Relaxed point defects in HgCd4Te5 (I-4)

Each is one defect in a periodic cell, named by the atoms that it adds and removes. Nearby atoms may have rearranged, and its site needn't be the most stable one. Unless it was free, the lattice is the bulk crystal's, which may come from another functional.

One interstitial Hg atom (Cd40Hg11Te50, charge +2), relaxed in r2SCAN:
101
Lattice="-10.3724 -10.3724 -6.5612 -15.5586 5.1862 -3.2806 10.3724 0 -13.1225" pbc="T T T"
Hg -15.546 -5.199 -22.907
Cd -8.312 -6.24 -19.689
Cd -12.425 -4.168 -19.717
Cd -4.115 -8.298 -19.642
Te -13.493 -6.212 -18.069
Te -7.224 -4.18 -18.067
Te -17.643 -4.144 -18.057
Te -11.428 -2.085 -18.064
Te 1.045 -8.295 -18.024
Te -3.096 -6.23 -18.024
Te -5.18 -0.007 -18.026
Cd -11.405 -7.274 -16.523
Cd -9.232 -2.938 -16.548
Cd -1.023 -7.26 -16.385
Hg -15.578 -5.178 -16.437
Hg -5.149 -5.166 -16.378
Cd 1.04 -3.112 -16.391
Cd -13.48 -1.023 -16.414
Cd -3.102 -1.036 -16.406
Cd -7.243 1.042 -16.401
Te -6.177 -7.282 -14.781
Te -20.724 -5.191 -14.783
Te -10.331 -5.155 -14.801
Te 0.006 -5.184 -14.761
Te -14.54 -3.099 -14.788
Te -4.123 -3.098 -14.752
Te 2.095 -1.047 -14.764
Te -12.441 1.039 -14.775
Te -2.078 1.035 -14.766
Te 6.234 -3.134 -14.749
Te -8.268 -1.02 -14.74
Te -6.222 3.094 -14.744
Hg -0.001 -0.018 -13.162
Cd -4.118 -8.287 -13.111
Cd -18.682 -6.26 -13.127
Cd -8.156 -6.201 -13.116
Cd -2.058 -4.151 -13.123
Cd -12.484 -4.017 -13.125
Cd -16.575 -2.056 -13.117
Cd -6.187 -2.076 -13.121
Cd 4.165 -2.079 -13.127
Hg -10.372 0.033 -13.126
Cd -4.134 2.075 -13.134
Cd -8.288 4.145 -13.123
Hg -11.45 -7.193 -13.034
Te -9.286 -8.34 -11.463
Te -3.083 -6.224 -11.482
Te -17.682 -4.13 -11.523
Te -7.234 -4.122 -11.459
Te -1.011 -2.081 -11.48
Te -11.381 -2.049 -11.456
Te -15.557 0.003 -11.476
Te -5.187 0.02 -11.484
Te 5.207 -0.013 -11.489
Te 1.065 2.046 -11.504
Te -9.314 2.084 -11.475
Te -13.544 -6.191 -11.419
Cd -3.169 -1.164 -9.941
Cd -13.482 -1.016 -9.859
Cd 3.147 1.042 -9.874
Hg -5.141 -5.185 -9.848
Cd -19.723 -3.099 -9.832
Cd -9.31 -3.091 -9.816
Cd 1.05 -3.138 -9.846
Cd -7.262 1.034 -9.838
Cd -11.387 3.074 -9.824
Cd -7.087 -9.416 -9.699
Cd -11.395 -7.273 -9.693
Hg -15.96 -4.989 -9.518
Te -12.449 -9.371 -8.165
Te -16.6 -7.324 -8.162
Te -6.22 -7.227 -8.175
Te -20.725 -5.195 -8.219
Te -10.351 -5.157 -8.173
Te -14.482 -3.073 -8.164
Te -4.137 -3.115 -8.167
Te -18.653 -1.064 -8.191
Te 2.151 -1.064 -8.247
Te -8.279 -1.025 -8.185
Te -12.442 1.024 -8.191
Te -2.067 1.009 -8.205
Te -6.239 3.128 -8.22
Cd -2.074 -4.191 -6.55
Hg 0.083 -0.241 -6.568
Cd -4.264 2.04 -6.554
Cd -8.3 -6.226 -6.524
Cd -12.432 -4.169 -6.518
Cd -16.584 -2.064 -6.539
Cd -6.232 -2.09 -6.549
Hg -10.367 -0.015 -6.539
Cd -14.5 2.04 -6.544
Te -7.261 -4.15 -4.907
Te -11.406 -2.082 -4.904
Te -1.06 -2.137 -4.869
Te -5.19 -0.028 -4.898
Te -9.343 2.079 -4.909
Te -13.494 4.122 -4.9
Hg -5.176 -5.187 -3.295
Cd -7.284 1.02 -3.3
Cd -11.41 3.102 -3.263
Cd -3.127 -1.055 -3.25

Te in place of one Cd atom (Cd39Hg10Te51, charge +2), relaxed in r2SCAN:
100
Lattice="-10.3724 -10.3724 -6.5612 -15.5586 5.1862 -3.2806 10.3724 0 -13.1225" pbc="T T T"
Cd -4.192 -8.299 -19.677
Cd -8.299 -6.232 -19.676
Cd -12.376 -4.193 -19.645
Hg -10.2 -0.096 -19.525
Te -13.489 -6.236 -18.054
Te -3.121 -6.229 -18.057
Te -17.627 -4.161 -18.06
Te -7.267 -4.153 -18.054
Te 0.992 -8.385 -18.032
Te -11.425 -2.106 -18.008
Cd -11.406 -7.274 -16.412
Cd -1.107 -7.214 -16.354
Hg -15.559 -5.202 -16.394
Hg -5.2 -5.181 -16.392
Cd -9.312 -3.134 -16.386
Cd 0.967 -3.077 -16.351
Cd -13.491 -1.031 -16.376
Cd -3.121 -1.037 -16.407
Cd -7.246 1.01 -16.405
Te -6.226 -7.273 -14.775
Te -20.736 -5.188 -14.783
Te -10.378 -5.2 -14.777
Te 0.004 -5.187 -14.755
Te -14.523 -3.116 -14.769
Te -4.14 -3.109 -14.772
Te -8.292 -1.046 -14.771
Te 2.083 -1.036 -14.765
Te -12.452 1.036 -14.759
Te -2.08 1.026 -14.771
Te 6.235 -3.08 -14.736
Te -6.233 3.096 -14.744
Cd -4.154 -8.302 -13.152
Cd -8.299 -6.233 -13.163
Cd -12.445 -4.155 -13.152
Cd -18.67 -6.239 -13.139
Cd -2.082 -4.131 -13.126
Cd -16.579 -2.07 -13.123
Cd -6.209 -2.063 -13.145
Cd 4.131 -2.077 -13.1
Hg -10.365 0.004 -13.135
Hg -0.013 0 -13.112
Cd -4.137 2.052 -13.126
Cd -8.325 4.143 -13.128
Te -9.339 -8.303 -11.52
Te -13.501 -6.213 -11.496
Te -3.094 -6.245 -11.505
Te -17.644 -4.146 -11.508
Te -7.271 -4.148 -11.521
Te -11.428 -2.082 -11.499
Te -1.038 -2.083 -11.481
Te -15.556 0.003 -11.493
Te -5.184 -0.007 -11.491
Te 5.177 -0.003 -11.485
Te -9.334 2.075 -11.485
Te 1.037 2.075 -11.486
Cd -7.31 -9.411 -9.926
Cd -11.447 -7.346 -9.936
Hg -5.128 -5.065 -9.946
Cd -9.294 -3.018 -9.921
Cd -13.487 -1.024 -9.857
Cd -3.103 -1.026 -9.863
Cd -7.252 1.046 -9.869
Cd 3.1 1.033 -9.852
Cd -11.418 3.103 -9.861
Hg -15.584 -5.196 -9.838
Cd -19.636 -3.156 -9.774
Cd 1.036 -3.107 -9.844
Te -6.128 -7.295 -8.282
Te -10.477 -5.142 -8.298
Te -12.495 -9.324 -8.227
Te -16.615 -7.266 -8.206
Te -20.746 -5.209 -8.213
Te -14.527 -3.104 -8.224
Te -4.13 -3.098 -8.196
Te -18.638 -1.039 -8.21
Te -8.3 -1.022 -8.211
Te 2.082 -1.041 -8.216
Te -12.451 1.041 -8.22
Te -2.083 1.037 -8.214
Te -6.225 3.097 -8.202
Te -8.292 -6.211 -6.558
Cd -2.05 -4.145 -6.571
Cd -6.203 -2.017 -6.625
Hg -10.386 0.024 -6.571
Hg -0.011 -0.033 -6.599
Cd -14.528 2.045 -6.584
Cd -4.146 2.066 -6.578
Cd -12.533 -4.103 -6.503
Cd -16.581 -2.091 -6.546
Te -11.409 -2.066 -4.926
Te -1.038 -2.081 -4.92
Te -15.557 -0.005 -4.93
Te -5.196 -0.001 -4.924
Te -9.331 2.081 -4.927
Te -13.463 4.119 -4.945
Te -7.183 -4.111 -4.829
Hg -15.651 5.021 -3.438
Cd -3.115 -1.052 -3.317
Cd -7.274 1.041 -3.287
Cd -11.406 3.076 -3.281

Te in place of one Hg atom (Cd40Hg9Te51, charge +2), relaxed in r2SCAN:
100
Lattice="-10.3724 -10.3724 -6.5612 -15.5586 5.1862 -3.2806 10.3724 0 -13.1225" pbc="T T T"
Cd -8.289 -6.224 -19.675
Cd -4.236 -8.246 -19.615
Cd -12.35 -4.196 -19.61
Te -3.114 -6.2 -18.052
Te 1.081 -8.217 -17.974
Te -13.482 -6.222 -18.028
Te -17.636 -4.145 -18.023
Te -7.272 -4.143 -18.048
Te -11.414 -2.061 -18.029
Cd -7.304 0.948 -16.486
Cd -11.393 -7.264 -16.393
Hg -15.553 -5.179 -16.367
Hg -5.212 -5.176 -16.387
Cd -9.333 -3.119 -16.4
Cd 1.03 -3.099 -16.402
Cd -3.109 -1.062 -16.407
Cd -13.49 -1.035 -16.386
Cd -1.134 -7.211 -16.331
Te -6.227 -7.267 -14.763
Te -20.745 -5.196 -14.772
Te -10.373 -5.182 -14.766
Te 0.01 -5.176 -14.76
Te -14.517 -3.1 -14.753
Te -4.145 -3.111 -14.76
Te 6.205 -3.106 -14.76
Te -8.296 -1.037 -14.755
Te 2.072 -1.033 -14.771
Te -12.458 1.042 -14.762
Te -2.074 1.017 -14.769
Te -6.259 3.038 -14.707
Cd -4.165 -8.278 -13.111
Cd -18.657 -6.209 -13.131
Cd -8.295 -6.207 -13.143
Cd -12.44 -4.141 -13.133
Cd -2.083 -4.149 -13.119
Cd -16.595 -2.066 -13.124
Cd -6.22 -2.093 -13.126
Cd 4.118 -2.082 -13.122
Hg -10.401 -0.014 -13.125
Hg 0.011 -0.013 -13.096
Cd -4.052 2.03 -13.05
Cd -8.389 4.205 -13.057
Te -9.339 -8.295 -11.509
Te -13.498 -6.219 -11.499
Te -3.106 -6.224 -11.485
Te -7.269 -4.15 -11.488
Te -17.636 -4.138 -11.493
Te -11.414 -2.082 -11.477
Te -1.047 -2.083 -11.479
Te -15.558 0.004 -11.493
Te -5.199 -0.01 -11.485
Te 5.17 -0.004 -11.492
Te -9.33 2.065 -11.488
Te 1.037 2.087 -11.486
Cd -7.229 -9.245 -9.915
Cd -11.365 -7.161 -9.926
Hg -5.179 -5.169 -9.862
Cd -9.327 -3.095 -9.858
Cd -13.494 -1.035 -9.863
Cd -11.416 3.115 -9.862
Hg -15.565 -5.157 -9.846
Cd -19.686 -3.098 -9.847
Cd 1.027 -3.11 -9.843
Cd -3.109 -1.042 -9.848
Cd -7.259 1.037 -9.837
Cd 3.097 1.048 -9.841
Te -12.537 -9.291 -8.286
Te -16.602 -7.257 -8.22
Te -6.213 -7.259 -8.2
Te -20.727 -5.172 -8.207
Te -10.38 -5.165 -8.205
Te -14.517 -3.093 -8.206
Te -4.151 -3.105 -8.206
Te -18.658 -1.031 -8.21
Te -8.286 -1.04 -8.209
Te 2.083 -1.039 -8.219
Te -12.438 1.04 -8.217
Te -2.086 1.04 -8.218
Te -6.227 3.105 -8.202
Te -10.373 -10.355 -6.57
Cd -8.257 -6.132 -6.638
Cd -2.081 -4.162 -6.594
Cd -12.458 -4.123 -6.571
Cd -16.604 -2.094 -6.575
Cd -6.217 -2.076 -6.574
Hg -20.732 -0.016 -6.58
Hg -10.367 -0.024 -6.57
Hg -0.002 -0.001 -6.606
Cd -14.575 1.982 -6.643
Cd -4.144 2.075 -6.58
Te -1.042 -2.078 -4.95
Te -13.397 4.097 -4.991
Te -7.262 -4.136 -4.914
Te -11.411 -2.078 -4.92
Te -15.553 -0.019 -4.927
Te -5.197 0.017 -4.925
Te -9.338 2.084 -4.945
Cd -3.155 -1.133 -3.364
Cd -7.281 1.037 -3.284
Cd -11.324 3.066 -3.203

One Cd vacancy (Cd39Hg10Te50, charge -2), relaxed in r2SCAN:
99
Lattice="-10.3724 -10.3724 -6.5612 -15.5586 5.1862 -3.2806 10.3724 0 -13.1225" pbc="T T T"
Hg -15.473 -5.037 -22.777
Te -10.394 -5.161 -21.32
Cd -12.554 -4.083 -19.756
Cd -4.107 -8.291 -19.682
Cd -8.324 -6.209 -19.701
Te 1.171 -8.038 -18.2
Te -13.476 -6.203 -18.063
Te -17.632 -4.125 -18.054
Te -11.408 -2.057 -18.081
Te -3.071 -6.227 -18.039
Te -7.268 -4.154 -18.031
Te -5.184 -0.008 -18.04
Cd -0.919 -7.32 -16.474
Cd 1.142 -3.159 -16.485
Cd -11.416 -7.258 -16.397
Hg -15.568 -5.192 -16.403
Hg -5.158 -5.216 -16.412
Cd -9.374 -3.105 -16.414
Cd -3.099 -1.052 -16.399
Cd -13.484 -1.045 -16.448
Cd -7.272 1.036 -16.412
Te -0.002 -5.18 -14.784
Te -14.524 -3.098 -14.755
Te 6.207 -3.129 -14.781
Te 2.078 -1.063 -14.778
Te -12.459 1.029 -14.76
Te -2.079 1.046 -14.767
Te -6.224 3.12 -14.769
Te -6.231 -7.262 -14.726
Te -20.765 -5.171 -14.731
Te -10.362 -5.196 -14.741
Te -4.155 -3.114 -14.74
Te -8.291 -1.05 -14.749
Cd -4.142 -8.296 -13.094
Cd -18.689 -6.22 -13.102
Cd -12.457 -4.156 -13.108
Cd -2.067 -4.177 -13.127
Cd -16.615 -2.081 -13.116
Cd -6.241 -2.123 -13.069
Cd 4.156 -2.077 -13.12
Hg -10.387 -0.025 -13.092
Hg -0.001 -0.022 -13.129
Cd -4.16 2.073 -13.111
Cd -8.295 4.147 -13.109
Cd -8.294 -6.221 -13.047
Te -13.459 -6.243 -11.451
Te -3.135 -6.217 -11.453
Te -17.671 -4.135 -11.465
Te -1.052 -2.092 -11.466
Te -15.583 0 -11.466
Te -5.191 -0.011 -11.461
Te 5.184 0.007 -11.472
Te 1.04 2.075 -11.478
Te -9.32 -8.286 -11.404
Te -7.255 -4.169 -11.402
Te -11.413 -2.103 -11.434
Te -9.344 2.078 -11.449
Cd -19.818 -3.065 -9.921
Hg -15.561 -5.178 -9.837
Cd 1.031 -3.122 -9.825
Cd -3.134 -1.083 -9.8
Cd -13.503 -1.038 -9.825
Cd -7.281 0.998 -9.798
Cd 3.112 1.041 -9.819
Cd -11.43 3.113 -9.803
Cd -7.195 -9.245 -9.726
Cd -11.362 -7.157 -9.714
Hg -5.253 -5.407 -9.689
Cd -9.401 -3.246 -9.739
Te -12.406 -9.338 -8.174
Te -16.598 -7.267 -8.18
Te -14.514 -3.114 -8.168
Te -4.198 -3.149 -8.193
Te -8.297 -1.092 -8.187
Te -18.715 -1.048 -8.202
Te 2.063 -1.037 -8.182
Te -12.457 1.033 -8.171
Te -2.074 1.026 -8.192
Te -6.235 3.096 -8.174
Te -6.47 -7.189 -7.977
Te -10.161 -5.295 -8.014
Cd -12.346 -4.21 -6.656
Cd -2.132 -4.16 -6.552
Cd -16.634 -2.069 -6.574
Cd -6.277 -2.191 -6.464
Hg -10.36 -0.057 -6.536
Hg 0.01 0.035 -6.486
Cd -14.519 2.108 -6.527
Cd -4.15 2.054 -6.531
Te -7.417 -4.367 -5.121
Te -11.418 -2.118 -4.903
Te -1.049 -2.093 -4.907
Te -5.199 -0.04 -4.913
Te -9.346 2.071 -4.903
Te -13.5 4.181 -4.898
Hg -5.354 -5.067 -3.428
Cd -7.259 1.034 -3.277
Cd -11.426 3.151 -3.282
Cd -3.101 -1.017 -3.246

One Hg vacancy (Cd40Hg9Te50, charge -2), relaxed in r2SCAN:
99
Lattice="-10.3724 -10.3724 -6.5612 -15.5586 5.1862 -3.2806 10.3724 0 -13.1225" pbc="T T T"
Te -10.392 -5.2 -21.324
Cd -4.046 -8.361 -19.794
Cd -12.552 -4.076 -19.781
Cd -8.313 -6.213 -19.7
Te 0.946 -8.498 -18.205
Te -3.087 -6.268 -18.056
Te -13.464 -6.23 -18.088
Te -17.654 -4.143 -18.087
Te -11.414 -2.095 -18.051
Te -7.259 -4.15 -18.047
Cd -0.9 -7.314 -16.488
Hg -15.564 -5.197 -16.486
Cd -11.424 -7.257 -16.416
Hg -5.148 -5.213 -16.429
Hg 5.19 -5.157 -16.368
Cd -9.336 -3.112 -16.41
Cd 1.052 -3.112 -16.403
Cd -13.478 -1.041 -16.409
Cd -3.123 -1.003 -16.411
Cd -7.205 1.145 -16.308
Te -6.124 3.306 -14.933
Te -6.233 -7.262 -14.758
Te -20.755 -5.177 -14.765
Te -10.365 -5.189 -14.768
Te 0 -5.197 -14.774
Te -14.522 -3.125 -14.776
Te -4.148 -3.102 -14.768
Te 6.258 -3.085 -14.76
Te -8.285 -1.033 -14.787
Te 2.086 -1.033 -14.764
Te -12.445 1.042 -14.768
Te -2.095 1.08 -14.775
Hg -0.029 0.032 -13.156
Cd -4.284 2.125 -13.209
Cd -8.185 4.077 -13.232
Cd -4.141 -8.308 -13.136
Cd -18.671 -6.226 -13.142
Cd -8.307 -6.239 -13.111
Cd -12.448 -4.154 -13.132
Cd -2.072 -4.148 -13.133
Cd -16.593 -2.084 -13.136
Cd -6.232 -2.074 -13.124
Cd 4.18 -2.062 -13.122
Hg -10.35 -0.008 -13.12
Te -13.465 -6.232 -11.488
Te -3.113 -6.224 -11.489
Te -17.643 -4.144 -11.488
Te -7.26 -4.149 -11.486
Te -11.408 -2.088 -11.476
Te -1.038 -2.07 -11.485
Te -15.563 0.002 -11.493
Te -5.179 0.007 -11.499
Te 5.208 0.013 -11.487
Te -9.321 2.095 -11.499
Te 1.045 2.084 -11.477
Te -9.327 -8.279 -11.443
Cd -7.26 1.031 -9.858
Cd 3.131 1.028 -9.858
Cd -11.401 3.114 -9.852
Cd -7.305 -9.47 -9.766
Cd -11.487 -7.373 -9.76
Hg -15.56 -5.21 -9.849
Hg -5.206 -5.233 -9.809
Cd -19.736 -3.124 -9.835
Cd -9.337 -3.141 -9.825
Cd 1.044 -3.099 -9.842
Cd -13.485 -1.035 -9.839
Cd -3.113 -1.024 -9.85
Te -16.59 -7.27 -8.181
Te -6.259 -7.289 -8.191
Te -10.359 -5.221 -8.207
Te -14.518 -3.115 -8.196
Te -4.145 -3.107 -8.213
Te -18.673 -1.04 -8.211
Te -8.285 -1.044 -8.21
Te 2.07 -1.024 -8.199
Te -2.069 1.04 -8.2
Te -12.456 1.051 -8.205
Te -6.218 3.11 -8.214
Te -12.262 -9.429 -8.058
Cd -12.43 -4.183 -6.567
Cd -2.073 -4.129 -6.552
Cd -16.595 -2.056 -6.552
Cd -6.214 -2.079 -6.556
Hg -10.366 0.014 -6.558
Cd -4.152 2.076 -6.563
Cd -8.353 -6.331 -6.456
Hg -0.005 0.006 -6.49
Cd -14.445 2.192 -6.478
Te -7.263 -4.16 -4.936
Te -11.414 -2.081 -4.918
Te -1.05 -2.081 -4.882
Te -15.569 0.029 -4.931
Te -5.178 -0.001 -4.922
Te -9.332 2.095 -4.909
Te -13.679 4.25 -4.767
Cd -11.511 3.177 -3.394
Cd -7.25 1.048 -3.287
Cd -3.077 -0.899 -3.204
